Relaxed structures from a DFT study of the ligand transfer F* + BCl3 → Cl* + BFCl2, which hands Cl to a top Ga atom (originally bonded to 3 F and 2 O; already with 2 Cl in place of as many F) on fluorinated β-Ga2O3(010), with 11.6 F per nm²

They can include metastable forms and reference structures, such as a clean host or a free molecule. Learned potentials proposed many of the starting structures, and made any amorphous part.

A slab (Cl2F30Ga48O56), relaxed in r2SCAN+rVV10 with the first 48 atoms held:
136
Lattice="11.595 0 0 -2.9132 11.8541 0 0 0 25" pbc="T T F"
F 0.421 1.846 6.002
F 6.207 1.847 6.006
F 2.45 10.017 6.001
F 8.243 10.016 6
F 1.438 5.93 6.186
F 7.235 5.929 6.186
F 4.337 5.929 6.371
F 10.134 5.93 6.371
Ga 0.072 5.023 7.224
Ga 5.868 5.022 7.224
Ga 2.802 6.839 7.224
Ga 8.6 6.838 7.224
F 1.545 0.019 7.572
F 7.342 0.02 7.572
Ga 1.18 1.976 7.566
Ga 6.975 1.976 7.567
O 1.456 3.825 7.609
F 4.438 3.794 7.647
O 7.253 3.825 7.608
F 10.237 3.793 7.646
O 1.418 8.035 7.608
O 7.216 8.034 7.609
F -1.565 8.067 7.646
F 4.232 8.066 7.645
Ga 1.692 9.885 7.566
Ga 7.489 9.884 7.566
F 1.327 11.842 7.574
F 7.126 11.844 7.573
O 0.003 5.939 8.832
O 2.871 5.923 8.832
O 5.801 5.938 8.832
O 8.669 5.922 8.832
O 2.711 2.022 8.922
O 8.508 2.022 8.923
Ga 2.882 4.02 8.894
Ga 8.68 4.019 8.893
Ga -0.009 7.841 8.893
Ga 5.79 7.84 8.894
O 0.161 9.838 8.921
O 5.959 9.839 8.92
Ga 4.268 1.071 9.055
Ga 10.066 1.071 9.054
O 0.104 1.823 9.086
O 5.9 1.823 9.087
O 2.77 10.037 9.085
O 8.567 10.038 9.085
Ga -1.396 10.79 9.053
Ga 4.402 10.79 9.053
Ga 5.762 4.847 10.32
Ga -0.035 4.852 10.324
Ga 2.907 7.011 10.323
Ga 8.708 7.011 10.321
O 4.156 3.969 10.375
O 9.956 3.969 10.373
O -1.283 7.894 10.373
O 4.514 7.89 10.374
O 1.538 3.849 10.47
O 7.334 3.844 10.47
O 1.338 8.018 10.472
O 7.133 8.01 10.467
O 4.264 0.07 10.6
O 10.062 0.055 10.581
Ga 1.345 1.856 10.558
Ga 7.138 1.853 10.562
Ga 1.532 10.011 10.564
Ga 7.33 10 10.558
O -1.393 11.798 10.59
O 4.409 11.796 10.592
Ga 2.981 4.078 11.89
Ga 8.784 4.073 11.89
O 0.065 5.879 11.862
O 5.861 5.865 11.863
O 2.808 5.992 11.867
O 8.61 5.985 11.859
Ga -0.109 7.793 11.89
Ga 5.688 7.778 11.89
O 2.787 2.081 11.988
O 8.588 2.082 11.981
O 0.088 9.785 11.984
O 5.881 9.773 11.984
Ga 10.159 1.079 12.118
O 5.974 1.945 12.087
O 0.168 1.96 12.071
O 2.697 9.925 12.085
O 8.506 9.892 12.074
Ga -1.486 10.78 12.136
Ga 4.312 10.783 12.144
Ga 4.36 1.081 12.156
O 4.22 4.109 13.365
O 10.021 4.116 13.367
Ga 0.055 4.874 13.4
Ga 5.856 4.852 13.394
Ga 2.814 7.005 13.401
Ga 8.621 6.992 13.394
O 4.45 7.745 13.367
O -1.346 7.752 13.366
O 1.611 3.92 13.522
O 7.414 3.908 13.527
O 7.058 7.932 13.513
O 1.263 7.961 13.536
Ga 7.23 9.942 13.542
O 1.442 0.002 13.639
Ga 1.431 1.909 13.552
Ga 7.25 1.902 13.562
Ga 1.436 9.968 13.575
O 7.205 11.847 13.6
O 4.328 0.022 13.681
O 4.36 11.851 13.653
O 2.841 2.118 14.838
F 5.681 2.147 14.791
O 8.662 2.11 14.848
F -0.105 2.156 14.794
F 2.998 9.745 14.781
F 8.77 9.678 14.806
O -0.001 9.777 14.834
Ga 3.129 3.968 14.874
Ga 8.941 3.957 14.883
F 2.786 5.918 14.884
F 5.888 5.929 14.882
F 8.581 5.916 14.879
F 0.091 5.957 14.88
Ga -0.262 7.923 14.88
Ga 5.54 7.877 14.878
O 5.847 9.718 14.851
Ga 10.06 0.926 15.208
Ga -1.452 10.915 15.245
Ga 4.227 0.969 15.281
Ga 4.511 10.918 15.257
F 8.565 11.837 16.052
F 5.909 11.832 16.276
F 3.909 4.052 16.435
F 9.705 4.093 16.444
F -1.023 7.796 16.444
F 4.758 7.771 16.434
Cl 5.918 0.03 16.697
Cl 2.69 0.039 16.892

A slab (BCl5F30Ga48O56), relaxed in r2SCAN+rVV10 with the first 48 atoms held:
140
Lattice="11.595 0 0 -2.9132 11.8541 0 0 0 25" pbc="T T F"
F 0.421 1.846 6.002
F 6.207 1.847 6.006
F 2.45 10.017 6.001
F 8.243 10.016 6
F 1.438 5.93 6.186
F 7.235 5.929 6.186
F 4.337 5.929 6.371
F 10.134 5.93 6.371
Ga 0.072 5.023 7.224
Ga 5.868 5.022 7.224
Ga 2.802 6.839 7.224
Ga 8.6 6.838 7.224
F 1.545 0.019 7.572
F 7.342 0.02 7.572
Ga 1.18 1.976 7.566
Ga 6.975 1.976 7.567
O 1.456 3.825 7.609
F 4.438 3.794 7.647
O 7.253 3.825 7.608
F 10.237 3.793 7.646
O 1.418 8.035 7.608
O 7.216 8.034 7.609
F -1.565 8.067 7.646
F 4.232 8.066 7.645
Ga 1.692 9.885 7.566
Ga 7.489 9.884 7.566
F 1.327 11.842 7.574
F 7.126 11.844 7.573
O 0.003 5.939 8.832
O 2.871 5.923 8.832
O 5.801 5.938 8.832
O 8.669 5.922 8.832
O 2.711 2.022 8.922
O 8.508 2.022 8.923
Ga 2.882 4.02 8.894
Ga 8.68 4.019 8.893
Ga -0.009 7.841 8.893
Ga 5.79 7.84 8.894
O 0.161 9.838 8.921
O 5.959 9.839 8.92
Ga 4.268 1.071 9.055
Ga 10.066 1.071 9.054
O 0.104 1.823 9.086
O 5.9 1.823 9.087
O 2.77 10.037 9.085
O 8.567 10.038 9.085
Ga -1.396 10.79 9.053
Ga 4.402 10.79 9.053
Ga -0.036 4.845 10.318
Ga 5.761 4.845 10.32
Ga 2.908 7.015 10.317
Ga 8.712 7.01 10.321
O 4.156 3.964 10.382
O 9.953 3.964 10.373
O -1.283 7.898 10.371
O 4.517 7.888 10.372
O 1.54 3.846 10.472
O 7.329 3.839 10.47
O 1.34 8.022 10.468
O 7.136 8.007 10.464
O 4.265 0.081 10.611
O 10.06 0.057 10.58
Ga 1.344 1.859 10.561
Ga 7.128 1.851 10.57
Ga 1.529 10.02 10.562
Ga 7.329 10.003 10.555
O -1.389 11.803 10.585
O 4.406 11.796 10.592
O 0.058 5.881 11.847
Ga 2.987 4.079 11.899
Ga 8.769 4.068 11.886
O 5.849 5.848 11.869
O 2.806 5.993 11.858
O 8.603 5.979 11.854
Ga -0.104 7.799 11.887
Ga 5.704 7.77 11.881
O 2.788 2.082 12.008
O 8.581 2.079 11.984
O 0.087 9.794 11.98
O 5.884 9.775 11.976
Ga 10.157 1.081 12.117
O 5.967 1.948 12.106
O 0.172 1.953 12.075
O 2.691 9.935 12.081
O 8.512 9.897 12.065
Ga -1.485 10.788 12.131
Ga 4.314 10.779 12.142
Ga 4.358 1.071 12.188
O 4.465 7.754 13.346
O 4.167 4.141 13.431
O 10.005 4.109 13.361
Ga 5.826 4.833 13.404
Ga 0.026 4.883 13.381
Ga 2.822 7.039 13.367
Ga 8.62 6.986 13.389
O -1.344 7.736 13.359
O 1.575 3.918 13.504
O 7.396 3.901 13.539
O 7.068 7.94 13.487
O 1.256 7.959 13.508
Ga 7.234 9.942 13.53
O 1.452 -0.001 13.643
Ga 1.442 1.899 13.56
Ga 7.251 1.891 13.576
Ga 1.436 9.981 13.578
O 7.205 11.845 13.595
O 4.331 0.036 13.732
O 4.366 11.838 13.656
F 3.014 9.69 14.729
F -0.089 2.145 14.801
O 8.671 2.109 14.846
F 8.771 9.656 14.794
O -0.001 9.759 14.818
O 2.884 2.15 14.858
F 5.728 2.111 14.855
Ga 2.96 4.02 14.896
Ga 8.933 3.956 14.883
F 0.108 5.949 14.87
F 8.604 5.918 14.88
F 2.819 5.979 14.872
F 5.963 5.965 14.85
Ga -0.256 7.912 14.869
Ga 5.549 7.878 14.859
O 5.868 9.71 14.856
Ga 10.059 0.919 15.207
Ga -1.459 10.887 15.236
Ga 4.515 10.889 15.252
Ga 4.243 0.985 15.364
F 8.54 11.814 16.044
F 4.474 4.376 16.221
F 5.897 11.834 16.268
F 9.714 4.093 16.439
F 4.739 7.74 16.403
F -1.005 7.778 16.44
Cl 2.997 11.708 16.71
Cl -0.281 11.826 16.887
Cl 1.983 4.151 17.026
B 3.909 4.126 17.528
Cl 4.403 2.422 17.964
Cl 4.273 5.363 18.723

A slab (Cl3F29Ga48O56), relaxed in r2SCAN+rVV10 with the first 48 atoms held:
136
Lattice="11.595 0 0 -2.9132 11.8541 0 0 0 25" pbc="T T F"
F 0.421 1.846 6.002
F 6.207 1.847 6.006
F 2.45 10.017 6.001
F 8.243 10.016 6
F 1.438 5.93 6.186
F 7.235 5.929 6.186
F 4.337 5.929 6.371
F 10.134 5.93 6.371
Ga 0.072 5.023 7.224
Ga 5.868 5.022 7.224
Ga 2.802 6.839 7.224
Ga 8.6 6.838 7.224
F 1.545 0.019 7.572
F 7.342 0.02 7.572
Ga 1.18 1.976 7.566
Ga 6.975 1.976 7.567
O 1.456 3.825 7.609
F 4.438 3.794 7.647
O 7.253 3.825 7.608
F 10.237 3.793 7.646
O 1.418 8.035 7.608
O 7.216 8.034 7.609
F -1.565 8.067 7.646
F 4.232 8.066 7.645
Ga 1.692 9.885 7.566
Ga 7.489 9.884 7.566
F 1.327 11.842 7.574
F 7.126 11.844 7.573
O 0.003 5.939 8.832
O 2.871 5.923 8.832
O 5.801 5.938 8.832
O 8.669 5.922 8.832
O 2.711 2.022 8.922
O 8.508 2.022 8.923
Ga 2.882 4.02 8.894
Ga 8.68 4.019 8.893
Ga -0.009 7.841 8.893
Ga 5.79 7.84 8.894
O 0.161 9.838 8.921
O 5.959 9.839 8.92
Ga 4.268 1.071 9.055
Ga 10.066 1.071 9.054
O 0.104 1.823 9.086
O 5.9 1.823 9.087
O 2.77 10.037 9.085
O 8.567 10.038 9.085
Ga -1.396 10.79 9.053
Ga 4.402 10.79 9.053
Ga 5.762 4.846 10.32
Ga -0.035 4.852 10.325
Ga 2.907 7.011 10.323
Ga 8.708 7.011 10.321
O 4.155 3.97 10.379
O 9.956 3.969 10.373
O -1.283 7.894 10.373
O 4.514 7.889 10.374
O 7.334 3.845 10.47
O 1.538 3.851 10.471
O 1.338 8.018 10.472
O 7.133 8.009 10.467
O 4.264 0.07 10.6
O 10.061 0.055 10.58
Ga 1.346 1.858 10.556
Ga 7.137 1.854 10.562
Ga 1.532 10.011 10.563
Ga 7.329 9.999 10.557
O -1.393 11.799 10.589
O 4.409 11.796 10.592
Ga 2.981 4.078 11.899
Ga 8.784 4.074 11.89
O 0.064 5.879 11.864
O 5.858 5.863 11.864
O 2.808 5.992 11.866
O 8.609 5.986 11.859
Ga -0.108 7.794 11.891
Ga 5.689 7.777 11.889
O 2.788 2.083 11.983
O 8.588 2.083 11.98
O 0.087 9.785 11.983
O 5.881 9.772 11.983
Ga 10.158 1.078 12.117
O 5.972 1.947 12.086
O 0.167 1.963 12.068
O 2.697 9.922 12.084
O 8.505 9.89 12.072
Ga -1.488 10.778 12.133
Ga 4.312 10.781 12.142
Ga 4.359 1.08 12.158
O 4.211 4.118 13.389
O 10.022 4.116 13.367
Ga 5.853 4.849 13.395
Ga 0.056 4.875 13.403
Ga 2.813 7.011 13.395
Ga 8.621 6.993 13.394
O 4.451 7.747 13.366
O -1.348 7.755 13.364
Ga 1.428 1.907 13.545
O 1.61 3.92 13.533
O 7.413 3.908 13.527
O 7.058 7.933 13.511
O 1.26 7.963 13.532
Ga 7.23 9.942 13.541
O 1.439 -0.001 13.635
Ga 7.253 1.9 13.559
Ga 1.435 9.969 13.574
O 7.204 11.846 13.599
O 4.332 0.021 13.683
O 4.362 11.849 13.65
O 2.848 2.108 14.808
F 5.692 2.138 14.783
O 8.664 2.11 14.844
F -0.103 2.154 14.796
F 2.999 9.743 14.781
F 8.769 9.676 14.805
O -0.002 9.779 14.835
Ga 3.119 3.963 14.904
Ga 8.939 3.957 14.882
F 2.776 5.932 14.878
F 5.9 5.933 14.879
F 8.585 5.918 14.879
F 0.083 5.96 14.881
Ga -0.266 7.926 14.879
Ga 5.542 7.879 14.875
O 5.847 9.718 14.853
Ga 10.061 0.926 15.206
Ga -1.453 10.916 15.243
Ga 4.231 0.97 15.285
Ga 4.51 10.919 15.255
F 8.563 11.834 16.052
F 5.908 11.833 16.275
F -1.026 7.801 16.445
F 4.766 7.756 16.435
F 9.688 4.093 16.451
Cl 5.918 0.027 16.699
Cl 2.685 0.047 16.89
Cl 3.959 4.028 16.873
